Relaxed surfaces of WTa7Si16 (P3121)

Miller indices refer to the conventional cell with roughly a = 9.5 Å, c = 13.1 Å. A slab's termination, or an adsorbate's site, needn't be the most stable one. Unless it was free, the lattice is the bulk crystal's, which may come from another functional.

A (0001) slab (48 Si, 21 Ta and 3 W atoms), relaxed in PBEsol with the first 24 atoms held:
72
Lattice="9.4912 0 0 -4.7456 8.2196 0 0 0 25.8253" pbc="T T F"
Si 8.357 0.646 11.814
Si 3.609 0.653 11.818
Ta 1.185 2.053 11.819
Ta 5.932 2.054 11.816
Si -1.239 3.452 11.82
Si 3.511 3.467 11.81
Si 1.247 4.774 11.828
Si 5.975 4.769 11.814
Ta -1.187 6.164 11.821
W 3.561 6.168 11.819
Si -3.619 7.56 11.823
Si 1.142 7.559 11.823
Si 1.141 0.645 14.012
Si 5.877 0.651 13.996
Ta -1.178 2.041 13.999
Ta 3.569 2.072 13.987
Si 1.243 3.455 14.002
Si 5.983 3.458 13.992
Si -1.241 4.768 14.005
Si 3.507 4.778 13.982
Ta -3.558 6.162 13.999
Ta 1.167 6.165 14.011
Si -1.146 7.572 14.016
Si 3.617 7.554 13.986
Si 6.156 0.855 7.301
Si 5.945 3.413 7.328
Si -1.121 4.752 7.349
Si 3.583 7.756 7.305
Si 1.189 0.724 7.356
Si 1.155 3.413 7.374
Si 3.455 4.662 7.374
Si -1.33 7.33 7.367
Ta 3.585 1.971 7.523
Ta 5.822 6.116 7.515
Ta 1.211 6.22 7.564
W -1.119 2.14 7.674
Si 0.014 1.282 9.641
Si 4.759 1.285 9.62
Si 2.371 2.798 9.605
Si 7.116 2.836 9.633
Ta 4.744 4.083 9.621
Si -2.383 5.408 9.601
Si 2.392 5.413 9.647
Si 0.001 6.928 9.636
Si 4.723 6.92 9.638
Ta -2.386 8.205 9.644
Ta 2.373 8.217 9.636
Ta 0.018 4.144 9.67
W -2.366 8.191 16.111
Ta 7.112 0.017 16.181
Si 0.016 1.296 16.205
Si 4.705 1.3 16.18
Si 2.375 2.789 16.21
Si 7.106 2.81 16.202
Ta 0.01 4.106 16.172
Ta 4.738 4.13 16.171
Si -2.37 5.421 16.2
Si 2.381 5.426 16.208
Si 0 6.916 16.201
Si 4.776 6.944 16.186
Ta 1.195 2.005 18.304
Ta 5.805 2.121 18.268
Ta -1.088 6.036 18.294
Ta 3.573 6.3 18.277
Si 3.517 0.531 18.401
Si -1.183 3.342 18.44
Si 1.268 4.762 18.439
Si -3.355 7.429 18.401
Si 8.115 0.833 18.514
Si 3.527 3.596 18.493
Si 5.861 4.849 18.493
Si 1.168 7.605 18.494

A (10-10) slab (96 Si, 42 Ta and 6 W atoms), relaxed in PBEsol:
144
Lattice="9.4912 0 0 0 13.0792 0 0 0 31.3406" pbc="T T F"
Ta 0.007 2.139 7.732
Ta 9.48 8.688 7.755
Si 8.41 4.371 8.028
Si 1.118 6.485 8.029
Si 8.372 10.914 8.033
Si 1.129 12.997 8.032
Si 5.798 6.777 8.341
Si 3.681 10.806 8.346
Si 5.694 0.229 8.352
Si 3.723 4.04 8.382
Si 7.093 2.239 8.731
Si 2.366 2.04 8.764
Si 2.374 8.639 8.773
Si 7.106 8.796 8.803
Ta 8.281 6.574 9.449
Ta 8.277 0.035 9.463
Ta 1.239 4.3 9.49
Ta 5.962 4.402 9.541
Ta 3.539 6.484 9.518
Ta 1.194 10.839 9.459
Ta 5.954 10.952 9.513
W 3.545 13.07 9.638
Si 4.735 2.178 10.22
Si 4.754 8.731 10.165
Si 9.49 2.169 10.321
Si 9.485 8.706 10.338
Si 5.853 0.018 10.924
Si 3.625 4.334 10.94
Si 8.365 4.359 10.863
Si 1.139 6.533 10.862
Si 5.872 6.582 10.921
Si 3.634 10.883 10.914
Si 8.344 10.88 10.871
Si 1.141 13.07 10.855
Ta 2.36 2.183 11.585
Ta 7.105 2.183 11.573
Ta 2.373 8.716 11.582
W 7.132 8.708 11.596
Si 3.596 0.002 12.221
Si 8.358 -0.001 12.182
Si 1.14 4.368 12.206
Si 5.885 4.368 12.208
Si 3.61 6.527 12.204
Si 8.355 6.552 12.189
Si 1.133 10.902 12.186
Si 5.896 10.886 12.184
Si 0.002 2.184 12.899
Si 4.739 2.198 12.875
Si 4.757 8.712 12.855
Si 9.484 8.732 12.904
W 3.566 4.372 13.631
Ta 8.3 4.368 13.606
Ta 1.178 6.546 13.606
Ta 5.929 6.534 13.628
Ta 3.576 10.896 13.623
Ta 8.314 10.921 13.623
Ta 1.191 13.075 13.609
Ta 5.931 13.071 13.63
Si 7.121 8.726 14.336
Si 2.388 2.197 14.352
Si 7.115 2.184 14.355
Si 2.378 8.717 14.353
Si 8.263 0.014 15.019
Si 1.244 4.368 15
Si 5.972 4.354 15.017
Si 3.511 6.525 15.01
Si 8.258 6.55 15.003
Si 1.236 10.898 15.01
Si 5.988 10.895 15.018
Si 3.508 13.075 15.023
Ta 0.012 2.194 15.661
Ta 4.757 2.165 15.679
Ta 0.002 8.723 15.68
Ta 4.748 8.716 15.661
Si 1.226 0.006 16.324
Si 3.518 4.346 16.322
Si 8.254 4.364 16.318
Si 1.242 6.544 16.323
Si 5.982 6.541 16.331
Si 3.512 10.889 16.338
Si 8.256 10.913 16.33
Si 5.989 13.071 16.341
Si 2.37 2.176 16.986
Si 7.134 2.162 16.989
Si 2.376 8.713 17.004
Si 7.123 8.722 16.988
Ta 1.186 4.368 17.71
Ta 5.936 4.364 17.732
Ta 3.568 6.518 17.718
Ta 8.322 6.543 17.718
Ta 1.183 10.905 17.713
Ta 5.924 10.893 17.734
Ta 3.555 13.071 17.735
W 8.312 13.067 17.709
Si 4.748 2.176 18.441
Si 4.739 8.707 18.437
Si 9.485 2.162 18.465
Si 0.011 8.727 18.486
Si 8.341 4.358 19.119
Si 8.356 10.912 19.136
Si 1.14 13.071 19.133
Si 5.886 13.071 19.134
Si 3.613 4.361 19.159
Si 5.879 6.537 19.154
Si 1.15 6.553 19.156
Si 3.61 10.887 19.151
W 2.386 8.73 19.745
Ta 2.36 2.177 19.768
Ta 7.106 2.176 19.756
Ta 7.119 8.723 19.759
Si 8.37 0.025 20.401
Si 1.107 4.341 20.416
Si 8.38 6.556 20.426
Si 1.126 10.857 20.42
Si 3.62 0.001 20.478
Si 5.886 4.369 20.486
Si 3.599 6.559 20.469
Si 5.884 10.906 20.478
Si 4.744 2.191 21.02
Si 4.74 8.733 21.003
Si 9.48 2.182 21.121
Si 0.008 8.708 21.176
W 8.291 4.369 21.702
Ta 1.209 6.487 21.828
Ta 8.285 10.955 21.823
Ta 1.217 13.036 21.8
Ta 5.984 0.06 21.85
Ta 3.531 4.325 21.877
Ta 5.94 6.6 21.882
Ta 3.535 10.865 21.891
Si 2.361 8.643 22.537
Si 2.348 2.121 22.61
Si 7.112 2.319 22.577
Si 7.12 8.8 22.568
Si 8.469 0.32 22.959
Si 0.949 4.131 22.988
Si 8.427 6.632 22.994
Si 1.052 10.662 23
Si 5.875 4.442 23.309
Si 3.627 6.524 23.307
Si 5.864 10.954 23.311
Si 3.664 13.068 23.313
Ta 4.753 2.221 23.608
Ta 4.734 8.751 23.586
